Relaxed point defects in Sr3InP3 (Pnma)

Each is one defect in a periodic cell, named by the atoms that it adds and removes. Nearby atoms may have rearranged, and its site needn't be the most stable one. Unless it was free, the lattice is the bulk crystal's, which may come from another functional.

One P vacancy (In12P35Sr36, charge +3), relaxed in r2SCAN+rVV10:
83
Lattice="12.819 0 0 0 12.9725 0 0 0 13.8248" pbc="T T T"
Sr 4.63 1.079 0.023
Sr 4.607 5.424 0.039
Sr 4.608 9.704 0.04
Sr 0.961 1.081 1.465
Sr 0.959 5.421 1.483
Sr 0.96 9.709 1.484
P 11.634 3.225 1.639
P 11.602 7.565 1.596
P 11.637 11.906 1.638
P 3.322 3.24 1.704
P 3.332 7.564 1.735
P 3.321 11.889 1.701
P 6.997 1.079 1.994
P 6.999 5.387 2.01
P 7 9.745 2.011
In 5.713 3.236 2.792
Sr 9.924 5.393 2.83
In 5.74 7.565 2.788
Sr 9.925 9.741 2.831
In 5.713 11.895 2.792
Sr 9.907 1.079 2.86
Sr 3.501 1.078 3.971
Sr 3.52 5.429 4.003
Sr 3.52 9.704 4.002
In 12.118 7.566 4.121
In 12.138 3.24 4.155
In 12.138 11.892 4.156
P 0.595 5.424 4.929
P 0.598 9.708 4.929
P 0.643 1.079 4.986
P 9.711 3.241 5.136
P 9.699 7.564 5.104
P 9.71 11.889 5.138
P 5.168 7.564 5.329
P 5.102 3.231 5.359
Sr 7.34 5.407 5.403
Sr 7.343 9.723 5.405
P 5.104 11.895 5.362
Sr 7.316 1.082 5.461
Sr 10.957 1.079 6.829
Sr 1.835 3.387 6.776
Sr 1.834 11.744 6.779
Sr 10.909 5.432 6.855
Sr 1.901 7.564 6.946
Sr 10.909 9.695 6.854
Sr 5.649 3.4 8.366
Sr 5.53 7.567 8.355
Sr 5.651 11.729 8.369
P 7.635 1.081 8.484
P 7.739 5.453 8.484
P 7.74 9.679 8.484
P 3.1 5.302 8.713
P 3.097 9.83 8.715
P 12.294 3.238 8.793
P 12.293 11.889 8.791
P 12.264 7.563 8.861
Sr 9.372 3.258 9.747
In 0.646 5.418 9.729
In 0.644 9.71 9.731
Sr 9.37 11.871 9.747
Sr 9.388 7.565 9.822
In 12.753 1.076 10.044
In 7.138 1.08 10.994
In 7.123 5.414 11.023
Sr 2.91 7.563 10.971
In 7.121 9.715 11.021
Sr 2.817 3.333 11.077
Sr 2.819 11.789 11.086
P 5.811 3.226 11.743
P 5.812 11.908 11.74
P 5.836 7.565 11.805
P 9.612 1.079 12.009
P 9.509 5.392 12.088
P 9.506 9.738 12.088
P 1.209 1.078 12.17
P 1.2 5.437 12.256
P 1.199 9.687 12.258
Sr 11.858 7.563 12.437
Sr 11.825 3.345 12.547
Sr 11.823 11.776 12.546
Sr 8.224 3.232 13.783
Sr 8.25 7.565 13.814
Sr 8.222 11.898 13.781

One P vacancy (In12P35Sr36, charge +1), loosely relaxed in r2SCAN+rVV10:
83
Lattice="12.819 0 0 0 12.9725 0 0 0 13.8248" pbc="T T T"
Sr 4.567 5.405 0.027
Sr 4.565 9.729 0.024
Sr 4.759 1.08 0.111
Sr 0.951 5.41 1.436
Sr 0.95 9.724 1.435
P 11.636 3.222 1.565
P 11.607 7.566 1.581
P 11.635 11.911 1.564
Sr 0.966 1.08 1.661
P 3.325 3.209 1.728
P 3.323 11.922 1.729
P 3.316 7.567 1.754
P 7.053 1.081 2.024
P 7.011 5.408 1.971
P 7.01 9.727 1.971
Sr 9.953 1.082 2.846
In 5.756 3.252 2.784
Sr 9.936 5.404 2.828
In 5.733 7.567 2.783
Sr 9.936 9.73 2.829
In 5.755 11.883 2.783
Sr 3.572 1.08 4.083
In 12.148 3.26 4.126
Sr 3.517 5.402 4.055
In 12.153 7.565 4.115
Sr 3.517 9.734 4.055
In 12.148 11.876 4.126
P 0.622 1.081 4.887
P 0.608 5.405 4.923
P 0.607 9.728 4.921
P 9.737 3.241 5.125
P 9.729 7.566 5.118
P 9.738 11.89 5.125
P 5.209 3.25 5.305
P 5.182 7.565 5.314
P 5.211 11.88 5.305
Sr 7.386 1.082 5.461
Sr 7.365 5.42 5.461
Sr 7.365 9.712 5.464
Sr 10.999 1.081 6.884
Sr 10.978 5.412 6.859
Sr 1.854 7.568 6.948
Sr 10.978 9.72 6.862
Sr 1.823 3.219 6.999
Sr 1.824 11.917 6.998
Sr 5.468 3.234 8.32
Sr 5.46 7.568 8.349
Sr 5.469 11.899 8.319
P 7.63 1.082 8.486
P 7.619 5.407 8.492
P 7.619 9.728 8.493
P 3.094 5.404 8.698
P 3.095 9.732 8.7
P 3.073 1.081 8.777
P 12.212 3.245 8.897
P 12.226 7.567 8.907
P 12.214 11.89 8.896
Sr 9.288 3.245 9.727
In 0.65 5.396 9.688
Sr 9.295 7.566 9.746
In 0.65 9.739 9.688
Sr 9.289 11.886 9.726
In 0.596 1.081 9.98
Sr 2.912 3.276 10.904
Sr 2.915 11.858 10.904
In 7.084 1.08 11.012
In 7.068 5.404 11.017
Sr 2.869 7.566 10.982
In 7.067 9.729 11.017
P 5.806 3.233 11.835
P 5.8 7.567 11.828
P 5.808 11.901 11.837
P 9.509 1.079 12.045
P 9.494 5.407 12.046
P 9.494 9.726 12.045
P 1.212 5.343 12.233
P 1.214 9.79 12.232
Sr 11.774 3.311 12.36
Sr 11.876 7.566 12.388
Sr 11.772 11.816 12.36
Sr 8.25 3.245 13.78
Sr 8.243 7.567 13.778
Sr 8.25 11.887 13.78

One P vacancy (In12P35Sr36, charge -1), relaxed in r2SCAN+rVV10:
83
Lattice="12.819 0 0 0 12.9725 0 0 0 13.8248" pbc="T T T"
Sr 8.304 7.568 0.01
Sr 4.586 1.079 0.05
Sr 4.579 5.384 0.057
Sr 4.581 9.745 0.059
Sr 0.931 1.082 1.32
Sr 0.907 5.402 1.484
Sr 0.911 9.726 1.484
P 11.628 3.223 1.599
P 11.558 7.566 1.578
P 11.635 11.908 1.595
P 3.338 7.563 1.738
P 3.292 3.215 1.771
P 3.29 11.915 1.768
P 7.028 1.08 1.988
P 7.019 5.372 2.019
P 7.022 9.763 2.023
In 5.696 3.195 2.807
In 5.764 7.566 2.78
In 5.694 11.941 2.803
Sr 9.979 1.077 2.884
Sr 9.996 5.332 2.91
Sr 10.005 9.806 2.916
Sr 3.505 5.425 4.036
Sr 3.509 9.707 4.032
Sr 3.243 1.079 4.145
In 12.153 7.563 4.128
In 12.429 3.057 4.208
In 12.446 12.07 4.203
P 0.603 5.475 4.896
P 0.61 9.647 4.896
P 9.737 3.215 5.139
P 9.7 7.563 5.148
P 9.748 11.914 5.142
P 5.103 3.204 5.319
P 5.199 7.564 5.31
P 5.108 11.927 5.32
Sr 7.355 9.763 5.447
Sr 7.351 1.082 5.453
Sr 7.354 5.374 5.451
Sr 11.054 1.078 6.773
Sr 10.997 5.385 6.808
Sr 11.001 9.74 6.806
Sr 1.841 3.408 6.94
Sr 1.827 7.565 6.929
Sr 1.844 11.722 6.94
Sr 5.454 3.242 8.342
Sr 5.453 7.568 8.332
Sr 5.451 11.893 8.344
P 3.021 1.081 8.517
P 7.597 1.082 8.5
P 7.598 5.405 8.502
P 7.597 9.734 8.5
P 3.099 5.431 8.713
P 3.1 9.7 8.716
P 12.222 3.256 8.873
P 12.209 7.565 8.896
P 12.223 11.874 8.866
In 0.656 1.076 9.639
Sr 9.301 3.242 9.722
In 0.659 5.423 9.716
Sr 9.294 7.567 9.735
In 0.659 9.707 9.716
Sr 9.303 11.89 9.72
Sr 2.874 3.24 10.942
Sr 2.874 11.887 10.944
In 7.076 1.079 11.031
In 7.072 5.406 11.037
Sr 2.912 7.563 11.008
In 7.072 9.728 11.034
P 5.791 3.237 11.837
P 5.79 11.896 11.838
P 5.823 7.567 11.878
P 9.495 1.08 12.028
P 9.496 5.402 12.036
P 9.496 9.733 12.035
P 1.208 1.078 12.165
P 1.217 5.397 12.242
P 1.216 9.732 12.241
Sr 11.852 3.246 12.393
Sr 11.868 7.563 12.39
Sr 11.852 11.879 12.394
Sr 8.27 3.242 13.796
Sr 8.267 11.891 13.793

One Sr vacancy (In12P36Sr35, charge -2), relaxed in r2SCAN+rVV10:
83
Lattice="12.819 0 0 0 12.9725 0 0 0 13.8248" pbc="T T T"
Sr 4.563 5.347 0.034
Sr 4.562 9.787 0.032
Sr 1.161 1.087 1.255
Sr 0.991 5.408 1.456
Sr 0.991 9.733 1.456
P 11.703 3.229 1.604
P 11.626 7.57 1.587
P 11.705 11.912 1.605
P 3.343 7.568 1.742
P 3.268 3.309 1.816
P 3.268 11.83 1.813
P 7.005 5.392 1.988
P 7.006 9.749 1.986
P 7.087 1.083 2.135
In 5.678 3.188 2.733
In 5.677 11.953 2.731
Sr 10.002 1.085 2.825
Sr 9.95 5.373 2.799
In 5.744 7.569 2.771
Sr 9.95 9.768 2.799
Sr 3.484 1.082 4.009
In 12.206 3.244 4.129
Sr 3.524 5.406 4.072
In 12.145 7.569 4.124
Sr 3.528 9.733 4.069
In 12.206 11.896 4.131
P 0.612 1.083 5.012
P 0.609 5.429 4.967
P 0.611 9.71 4.964
P 9.756 3.249 5.112
P 9.717 7.567 5.092
P 9.754 11.889 5.111
P 5.175 3.237 5.326
P 5.223 7.568 5.316
P 5.175 11.898 5.327
Sr 7.337 1.084 5.405
Sr 7.356 5.377 5.417
Sr 7.357 9.76 5.414
Sr 10.942 1.082 6.867
Sr 10.946 5.414 6.868
Sr 10.946 9.723 6.865
Sr 1.875 3.241 6.971
Sr 1.85 7.571 6.991
Sr 1.875 11.898 6.972
Sr 5.493 7.568 8.338
Sr 5.472 3.258 8.377
Sr 5.472 11.878 8.375
P 7.633 1.084 8.487
P 7.687 5.43 8.459
P 7.688 9.71 8.46
P 3.079 1.083 8.744
P 3.109 5.394 8.722
P 3.109 9.746 8.724
P 12.186 11.869 8.85
P 12.185 3.268 8.85
P 12.242 7.568 8.925
In 0.601 1.082 9.653
In 0.691 5.371 9.717
In 0.691 9.765 9.717
Sr 9.279 3.233 9.783
Sr 9.336 7.568 9.789
Sr 9.28 11.903 9.784
In 7.025 1.081 11.035
In 7.092 5.419 10.995
Sr 2.901 7.566 10.986
In 7.092 9.717 10.996
Sr 2.901 3.124 11.143
Sr 2.901 12.01 11.142
P 5.829 3.303 11.73
P 5.83 11.834 11.731
P 5.821 7.567 11.812
P 0.972 1.081 12.148
P 9.451 1.084 12.081
P 9.49 5.407 12.085
P 9.491 9.729 12.084
P 1.216 5.39 12.244
P 1.217 9.745 12.244
Sr 11.793 3.276 12.42
Sr 11.884 7.567 12.391
Sr 11.792 11.857 12.421
Sr 8.086 3.195 13.77
Sr 8.223 7.569 13.787
Sr 8.088 11.943 13.766

One In vacancy (In11P36Sr36, charge -3), relaxed in r2SCAN+rVV10:
83
Lattice="12.819 0 0 0 12.9725 0 0 0 13.8248" pbc="T T T"
Sr 4.34 1.081 0.004
Sr 0.943 5.38 1.44
Sr 0.943 9.754 1.439
Sr 0.957 1.082 1.607
P 11.582 3.245 1.59
P 11.605 7.566 1.585
P 11.581 11.887 1.591
P 3.303 7.565 1.778
P 7.007 1.08 1.939
P 3.323 3.258 1.888
P 7.002 5.414 1.922
P 7.002 9.719 1.922
P 3.324 11.874 1.887
In 5.764 3.244 2.782
Sr 9.91 5.402 2.838
In 5.727 7.566 2.755
Sr 9.911 9.732 2.838
In 5.765 11.891 2.783
Sr 9.91 1.081 2.85
In 12.129 3.245 4.131
Sr 3.532 5.392 4.118
In 12.147 7.566 4.12
Sr 3.534 9.744 4.117
In 12.129 11.891 4.133
Sr 3.575 1.08 4.231
P 0.583 1.081 4.939
P 0.595 5.406 4.919
P 0.595 9.728 4.917
P 9.727 7.567 5.122
P 9.734 3.229 5.163
P 9.734 11.903 5.163
P 5.302 3.267 5.308
P 5.24 7.565 5.303
P 5.305 11.864 5.31
Sr 7.41 1.082 5.497
Sr 7.4 5.415 5.483
Sr 7.401 9.718 5.481
Sr 10.986 5.396 6.909
Sr 10.985 9.736 6.913
Sr 11.057 1.078 7.037
Sr 1.771 3.174 7.046
Sr 1.807 7.571 6.955
Sr 1.766 11.961 7.048
Sr 5.491 3.216 8.342
Sr 5.445 7.568 8.341
Sr 5.493 11.916 8.342
P 3.352 1.08 8.443
P 7.746 1.082 8.507
P 7.643 5.422 8.508
P 7.646 9.713 8.508
P 3.082 5.421 8.627
P 3.084 9.716 8.63
P 12.216 3.326 8.932
P 12.199 7.566 8.902
P 12.216 11.809 8.938
In 0.626 5.412 9.675
In 0.625 9.721 9.674
Sr 9.361 3.274 9.799
Sr 9.302 7.565 9.796
Sr 9.361 11.859 9.799
Sr 2.667 3.016 10.727
Sr 2.668 12.119 10.727
Sr 2.877 7.567 10.912
In 7.071 1.079 11.014
In 7.058 5.385 11.037
In 7.057 9.747 11.036
P 5.727 3.23 11.776
P 5.78 7.565 11.822
P 5.727 11.902 11.777
P 9.491 1.081 12.086
P 9.488 5.407 12.083
P 9.486 9.727 12.083
P 1.259 5.392 12.217
P 1.258 9.742 12.215
Sr 12.025 3.11 12.303
Sr 12.026 12.023 12.309
Sr 11.905 7.565 12.369
P 1.45 1.084 12.562
Sr 8.21 3.233 13.754
Sr 4.468 5.353 13.809
Sr 8.207 7.566 13.76
Sr 4.465 9.779 13.807
Sr 8.209 11.899 13.754

One interstitial Sr atom (In12P36Sr37, charge +2), relaxed in r2SCAN+rVV10:
85
Lattice="12.819 0 0 0 12.9725 0 0 0 13.8248" pbc="T T T"
Sr 4.553 1.098 0.04
Sr 4.554 5.388 0.038
Sr 4.645 9.73 0.083
Sr 0.978 1.104 1.448
Sr 0.977 5.388 1.445
P 11.601 3.244 1.578
P 11.625 7.54 1.654
Sr 1.197 9.732 1.659
P 11.625 11.92 1.653
P 3.31 3.244 1.781
P 3.359 7.574 1.787
P 3.359 11.884 1.789
P 7.015 1.088 1.981
P 7.014 5.4 1.982
P 7.074 9.731 1.995
In 5.737 3.244 2.783
In 5.779 7.564 2.804
In 5.779 11.898 2.803
Sr 9.916 1.096 2.872
Sr 9.915 5.392 2.871
Sr 9.88 9.729 3.118
Sr 3.535 1.079 4.063
In 12.149 3.244 4.114
Sr 3.535 5.411 4.063
Sr 3.603 9.731 4.146
In 12.156 7.549 4.207
In 12.155 11.911 4.207
P 0.612 1.087 4.927
P 0.611 5.4 4.928
P 0.625 9.73 4.933
P 9.733 3.243 5.137
P 9.74 7.55 5.221
P 9.74 11.908 5.221
P 5.193 3.242 5.306
P 5.219 7.547 5.328
P 5.219 11.909 5.328
Sr 7.36 1.102 5.479
Sr 7.36 5.386 5.478
Sr 7.328 9.73 5.525
Sr 10.985 1.12 6.891
Sr 1.889 3.246 6.905
Sr 10.984 5.365 6.893
Sr 11.005 9.729 6.916
Sr 1.86 7.559 6.96
Sr 1.861 11.903 6.96
Sr 5.485 3.244 8.292
Sr 5.437 7.538 8.331
Sr 5.437 11.921 8.332
P 7.615 1.097 8.486
P 7.616 5.392 8.486
P 7.55 9.731 8.47
P 3.14 1.085 8.649
P 3.141 5.405 8.649
P 3.061 9.73 8.725
P 12.245 3.243 8.886
P 12.227 7.522 8.923
P 12.227 11.939 8.922
In 0.768 1.142 9.644
In 0.768 5.345 9.644
Sr 9.306 3.243 9.746
Sr 9.228 7.571 9.685
In 0.627 9.73 9.704
Sr 9.229 11.887 9.686
Sr 3.013 3.243 10.919
In 6.912 9.73 10.95
In 7.052 1.101 11
In 7.052 5.384 10.999
Sr 2.866 7.59 10.987
Sr 2.864 11.868 10.988
P 5.762 7.545 11.822
P 5.76 11.914 11.823
P 5.838 3.242 11.873
P 9.312 9.73 11.922
P 9.482 1.092 12.019
P 9.482 5.396 12.019
Sr 11.941 7.173 12.072
Sr 11.939 12.283 12.07
P 1.324 1.164 12.212
P 1.324 5.323 12.21
P 1.034 9.729 12.271
Sr 11.906 3.243 12.374
Sr 8.147 7.499 13.742
Sr 8.149 11.959 13.742
Sr 8.272 3.244 13.789
Sr 11.315 9.729 13.799

One interstitial In atom (In13P36Sr36, charge +3), relaxed in r2SCAN+rVV10:
85
Lattice="12.819 0 0 0 12.9725 0 0 0 13.8248" pbc="T T T"
Sr 4.592 1.105 0.048
Sr 4.59 5.382 0.047
Sr 4.705 9.729 0.102
In 11.294 9.731 0.053
Sr 0.977 1.098 1.42
Sr 0.976 5.392 1.422
P 11.503 7.614 1.479
P 11.502 11.846 1.48
P 11.591 3.243 1.564
Sr 1.227 9.732 1.605
P 3.307 3.243 1.776
P 3.363 7.572 1.766
P 3.364 11.887 1.768
P 7.026 1.087 2.003
P 7.024 5.402 2.001
P 7.05 9.731 2.003
In 5.732 3.244 2.796
In 5.785 7.559 2.82
In 5.786 11.902 2.821
Sr 9.914 1.097 2.878
Sr 9.913 5.39 2.874
Sr 9.809 9.73 3.074
Sr 3.523 1.067 4.058
In 12.142 3.244 4.092
Sr 3.523 5.421 4.058
Sr 3.598 9.73 4.113
In 12.124 7.599 4.16
In 12.124 11.861 4.161
P 0.58 1.048 4.838
P 0.581 5.439 4.837
P 0.617 9.729 4.881
P 9.728 3.243 5.127
P 9.731 7.565 5.179
P 9.731 11.892 5.18
P 5.167 3.242 5.314
P 5.203 7.559 5.35
P 5.202 11.896 5.351
Sr 7.339 1.104 5.48
Sr 7.341 5.383 5.48
Sr 7.318 9.729 5.575
Sr 10.991 1.112 6.865
Sr 1.898 3.246 6.898
Sr 10.994 5.373 6.863
Sr 10.987 9.728 6.929
Sr 1.868 7.575 6.965
Sr 1.868 11.888 6.965
Sr 5.473 3.243 8.311
Sr 5.435 7.537 8.373
Sr 5.436 11.922 8.375
P 7.608 1.091 8.489
P 7.607 5.399 8.49
P 7.617 9.73 8.577
P 3.128 1.071 8.658
P 3.126 5.419 8.658
P 3.018 9.731 8.831
P 12.251 3.244 8.851
P 12.218 7.521 8.895
P 12.219 11.94 8.895
In 0.751 1.136 9.65
Sr 9.313 3.243 9.726
In 0.75 5.351 9.65
Sr 9.261 7.524 9.715
In 0.556 9.73 9.729
Sr 9.261 11.933 9.716
Sr 2.995 3.244 10.932
In 7.058 1.11 11.01
In 7.058 5.375 11.011
In 6.958 9.729 11.036
Sr 2.851 7.589 11.055
Sr 2.851 11.869 11.06
P 5.83 3.242 11.874
P 5.811 7.56 11.861
P 5.811 11.899 11.86
P 9.473 1.109 12.02
P 9.475 5.379 12.02
P 9.607 9.729 11.972
Sr 11.89 7.192 12.084
Sr 11.891 12.267 12.082
P 1.3 1.159 12.214
P 1.299 5.33 12.214
P 0.849 9.729 12.345
Sr 11.89 3.243 12.358
Sr 8.268 3.244 13.796
Sr 8.253 7.506 13.79
Sr 8.255 11.953 13.79

One interstitial In atom (In13P36Sr36, charge +1), loosely relaxed in r2SCAN+rVV10:
85
Lattice="12.819 0 0 0 12.9725 0 0 0 13.8248" pbc="T T T"
Sr 4.559 1.09 0.034
Sr 4.561 5.395 0.034
Sr 4.604 9.733 0.032
In 11.212 9.729 0.087
Sr 0.952 1.076 1.441
Sr 0.952 5.416 1.437
Sr 1.136 9.732 1.518
P 11.597 3.245 1.588
P 11.563 7.583 1.614
P 11.557 11.879 1.61
P 3.3 3.244 1.773
P 3.335 7.569 1.771
P 3.333 11.888 1.775
P 7.01 1.086 1.985
P 7.01 5.4 1.981
P 7.034 9.729 1.995
In 5.731 3.244 2.784
In 5.753 7.563 2.792
In 5.753 11.897 2.791
Sr 9.905 1.094 2.884
Sr 9.903 5.398 2.882
Sr 9.842 9.728 3.103
Sr 3.512 1.082 4.056
In 12.148 3.245 4.123
Sr 3.511 5.405 4.057
Sr 3.546 9.729 4.103
In 12.13 7.556 4.187
In 12.128 11.901 4.185
P 0.594 1.082 4.929
P 0.596 5.404 4.936
P 0.595 9.731 4.919
P 9.727 3.244 5.147
P 9.719 7.55 5.222
P 9.72 11.904 5.22
P 5.184 3.242 5.313
P 5.189 7.55 5.32
P 5.189 11.905 5.319
Sr 7.347 1.092 5.473
Sr 7.346 5.394 5.473
Sr 7.307 9.729 5.507
Sr 10.97 1.108 6.909
Sr 1.867 3.245 6.922
Sr 10.971 5.378 6.913
Sr 1.85 7.564 6.948
Sr 10.982 9.727 6.93
Sr 1.851 11.894 6.946
Sr 5.484 3.244 8.325
Sr 5.446 7.547 8.336
Sr 5.447 11.913 8.335
P 7.631 1.091 8.494
P 7.632 5.4 8.493
P 7.58 9.733 8.467
P 3.121 1.086 8.645
P 3.122 5.404 8.648
P 3.097 9.73 8.668
P 12.239 3.243 8.894
P 12.229 7.552 8.925
P 12.229 11.908 8.921
In 0.736 1.117 9.667
In 0.738 5.37 9.665
Sr 9.245 7.583 9.739
In 0.692 9.73 9.707
Sr 9.249 11.878 9.738
Sr 9.314 3.243 9.765
Sr 2.983 3.242 10.932
In 7.075 1.096 11.02
In 7.076 5.389 11.019
Sr 2.914 7.571 10.969
In 6.94 9.732 10.971
Sr 2.912 11.89 10.961
P 5.79 7.528 11.835
P 5.781 11.929 11.837
P 5.838 3.242 11.858
P 9.51 1.082 12.034
P 9.512 5.404 12.034
P 9.364 9.731 11.998
Sr 11.969 7.351 12.13
Sr 11.969 12.106 12.13
P 1.302 1.138 12.217
P 1.302 5.351 12.216
P 1.254 9.734 12.244
Sr 11.906 3.243 12.366
Sr 8.273 3.243 13.783
Sr 8.214 7.532 13.768
Sr 8.214 11.929 13.769

P in place of one In atom (In11P37Sr36, charge +2), loosely relaxed in r2SCAN+rVV10:
84
Lattice="12.819 0 0 0 12.9725 0 0 0 13.8248" pbc="T T T"
Sr 4.672 1.082 0.056
Sr 4.596 5.416 0.051
Sr 4.594 9.717 0.051
Sr 0.941 5.408 1.447
Sr 0.943 9.729 1.446
Sr 0.933 1.086 1.458
P 11.602 3.235 1.589
P 11.598 7.568 1.593
P 11.606 11.902 1.589
P 3.307 3.228 1.718
P 3.306 11.908 1.716
P 3.305 7.564 1.753
P 7.007 1.08 2.034
P 7.004 5.405 2.007
P 7.005 9.734 2.007
In 5.72 3.249 2.796
Sr 9.925 5.401 2.841
In 5.723 7.569 2.791
Sr 9.927 9.738 2.842
In 5.717 11.888 2.798
Sr 9.927 1.083 2.86
Sr 3.511 1.083 4.001
Sr 3.5 5.411 4.038
Sr 3.502 9.724 4.034
In 12.151 3.252 4.117
In 12.141 7.568 4.117
In 12.149 11.884 4.119
P 0.616 1.081 4.883
P 0.587 5.409 4.948
P 0.589 9.727 4.947
P 9.704 7.566 5.113
P 9.741 3.247 5.17
P 9.739 11.888 5.172
P 5.131 3.235 5.342
P 5.164 7.566 5.324
P 5.13 11.898 5.345
Sr 7.325 5.399 5.44
Sr 7.324 9.736 5.441
Sr 7.323 1.084 5.484
Sr 11.009 1.081 6.812
Sr 10.927 5.463 6.816
Sr 10.927 9.67 6.814
Sr 1.854 3.264 6.88
Sr 1.864 7.569 6.937
Sr 1.857 11.872 6.882
Sr 5.51 3.3 8.367
Sr 5.508 7.568 8.352
Sr 5.511 11.832 8.37
P 7.574 1.082 8.507
P 7.676 5.397 8.482
P 7.679 9.741 8.484
P 3.097 5.383 8.681
P 3.099 9.753 8.681
P 2.772 1.082 8.825
P 12.229 7.568 8.882
P 12.404 2.898 9.082
P 12.406 12.235 9.075
Sr 9.328 3.193 9.734
In 0.717 5.394 9.736
In 0.718 9.743 9.734
Sr 9.33 11.942 9.735
P 0.805 1.08 9.781
Sr 9.313 7.566 9.78
In 7.069 1.079 11.038
Sr 2.898 3.303 11.017
In 7.105 5.4 11.017
Sr 2.914 7.567 10.99
In 7.104 9.736 11.016
Sr 2.9 11.83 11.015
P 5.811 3.252 11.821
P 5.833 7.567 11.812
P 5.809 11.882 11.823
P 1.095 1.08 11.942
P 9.516 5.388 12.035
P 9.515 9.746 12.034
P 9.48 1.084 12.055
P 1.204 5.408 12.253
P 1.204 9.727 12.251
Sr 11.809 3.276 12.404
Sr 11.859 7.567 12.392
Sr 11.805 11.855 12.401
Sr 8.242 3.242 13.801
Sr 8.256 7.568 13.779
Sr 8.242 11.893 13.795

Sr in place of one In atom (In11P36Sr37, charge -1), loosely relaxed in r2SCAN+rVV10:
84
Lattice="12.819 0 0 0 12.9725 0 0 0 13.8248" pbc="T T T"
Sr 4.447 1.082 0.038
Sr 4.541 5.398 0.03
Sr 4.542 9.737 0.03
Sr 0.961 5.412 1.454
Sr 0.961 9.724 1.452
Sr 0.965 1.083 1.577
P 11.614 3.246 1.626
P 11.603 7.567 1.555
P 11.616 11.889 1.627
P 3.323 3.26 1.823
P 3.321 7.567 1.775
P 3.323 11.874 1.821
P 7.003 1.082 1.962
P 6.999 5.404 1.956
P 7.001 9.732 1.958
Sr 9.923 1.081 2.834
In 5.744 3.244 2.79
Sr 9.912 5.403 2.813
In 5.746 7.568 2.781
Sr 9.914 9.734 2.813
In 5.743 11.893 2.789
Sr 3.531 1.082 4.119
Sr 3.527 5.412 4.076
In 12.134 7.568 4.085
Sr 3.529 9.724 4.076
In 12.128 3.252 4.154
In 12.129 11.885 4.156
P 0.596 5.425 4.905
P 0.597 9.712 4.905
P 0.576 1.082 4.968
P 9.677 7.567 5.047
P 9.689 3.247 5.105
P 9.69 11.886 5.107
P 5.21 3.25 5.322
P 5.206 7.565 5.314
P 5.21 11.883 5.321
Sr 7.344 1.082 5.452
Sr 7.355 5.403 5.479
Sr 7.354 9.732 5.478
Sr 10.93 5.468 6.825
Sr 10.931 9.664 6.827
Sr 10.892 1.081 6.864
Sr 1.856 3.257 6.967
Sr 1.832 7.569 6.985
Sr 1.857 11.88 6.967
Sr 5.493 3.206 8.349
Sr 5.451 7.569 8.35
Sr 5.494 11.929 8.347
P 7.728 1.083 8.488
P 7.625 5.425 8.511
P 7.626 9.712 8.51
P 3.197 1.08 8.642
P 12.109 3.478 8.709
P 3.114 5.408 8.685
P 3.113 9.729 8.686
P 12.108 11.657 8.709
P 12.223 7.566 8.912
In 0.657 5.407 9.676
In 0.655 9.727 9.676
Sr 0.432 1.081 9.759
Sr 9.344 3.3 9.766
Sr 9.313 7.568 9.785
Sr 9.344 11.835 9.765
Sr 2.887 7.567 10.943
In 7.142 1.082 11.009
Sr 2.91 3.198 10.951
In 7.082 5.404 11.04
In 7.081 9.729 11.038
Sr 2.913 11.936 10.952
P 5.83 3.224 11.832
P 5.803 7.566 11.845
P 5.833 11.911 11.832
P 9.588 1.081 12.045
P 9.51 5.408 12.083
P 9.508 9.73 12.083
P 1.251 5.4 12.225
P 1.252 9.735 12.223
Sr 11.91 7.567 12.356
P 1.375 1.082 12.477
Sr 11.932 3.255 12.507
Sr 11.931 11.875 12.51
Sr 8.238 3.232 13.767
Sr 8.246 7.568 13.778
Sr 8.24 11.904 13.771

In in place of one P atom (In13P35Sr36, charge -2), relaxed in r2SCAN+rVV10:
84
Lattice="12.819 0 0 0 12.9725 0 0 0 13.8248" pbc="T T T"
Sr 4.602 1.081 0.033
Sr 4.571 5.423 0.032
Sr 4.572 9.711 0.025
Sr 0.895 1.082 1.484
P 11.492 3.288 1.524
Sr 0.897 5.383 1.468
Sr 0.895 9.756 1.47
P 11.492 11.847 1.522
P 11.578 7.566 1.593
P 3.364 3.259 1.706
P 3.366 11.87 1.703
P 3.294 7.569 1.758
P 7.032 1.083 1.986
P 7.021 5.444 1.955
P 7.018 9.692 1.958
In 5.782 3.287 2.765
In 5.702 7.565 2.788
In 5.781 11.851 2.764
Sr 9.974 1.081 2.895
Sr 9.91 5.412 2.89
Sr 9.912 9.725 2.885
Sr 3.677 1.081 3.964
Sr 3.473 5.371 4.04
Sr 3.474 9.767 4.045
In 12.137 3.236 4.128
In 12.145 7.567 4.139
In 12.137 11.901 4.129
P 0.573 5.447 4.907
P 0.574 9.687 4.904
In 0.747 1.081 5
P 9.619 3.286 5.133
P 9.621 11.842 5.135
P 9.71 7.567 5.174
P 5.226 3.275 5.304
P 5.129 7.565 5.316
P 5.226 11.858 5.305
Sr 7.363 1.079 5.44
Sr 7.35 5.433 5.478
Sr 7.347 9.702 5.478
Sr 10.991 5.375 6.836
Sr 10.989 9.756 6.842
Sr 10.904 1.079 6.853
Sr 1.841 7.569 6.932
Sr 1.861 3.256 6.978
Sr 1.857 11.881 6.976
Sr 5.462 3.235 8.341
Sr 5.463 11.895 8.341
Sr 5.443 7.569 8.356
P 7.628 1.082 8.492
P 7.604 5.412 8.506
P 7.607 9.725 8.506
P 3.107 5.42 8.716
P 3.104 9.717 8.717
P 3.152 1.08 8.767
P 12.215 3.264 8.941
P 12.228 7.565 8.899
P 12.217 11.87 8.943
In 0.689 1.08 9.676
In 0.67 5.409 9.724
Sr 9.31 7.566 9.732
In 0.668 9.724 9.726
Sr 9.294 3.251 9.756
Sr 9.296 11.882 9.755
In 7.082 1.081 11.028
Sr 2.904 3.239 11.002
In 7.08 5.409 11.037
Sr 2.898 7.567 10.986
In 7.081 9.722 11.036
Sr 2.905 11.894 11.006
P 5.813 7.565 11.847
P 5.833 11.885 11.849
P 5.829 3.247 11.85
P 9.506 1.079 12.024
P 9.505 5.418 12.026
P 9.505 9.72 12.026
P 1.213 1.081 12.24
P 1.227 5.415 12.257
P 1.228 9.719 12.257
Sr 11.884 3.238 12.355
Sr 11.873 7.568 12.395
Sr 11.887 11.891 12.357
Sr 8.326 3.243 13.804
Sr 8.281 7.569 13.786
Sr 8.323 11.89 13.808
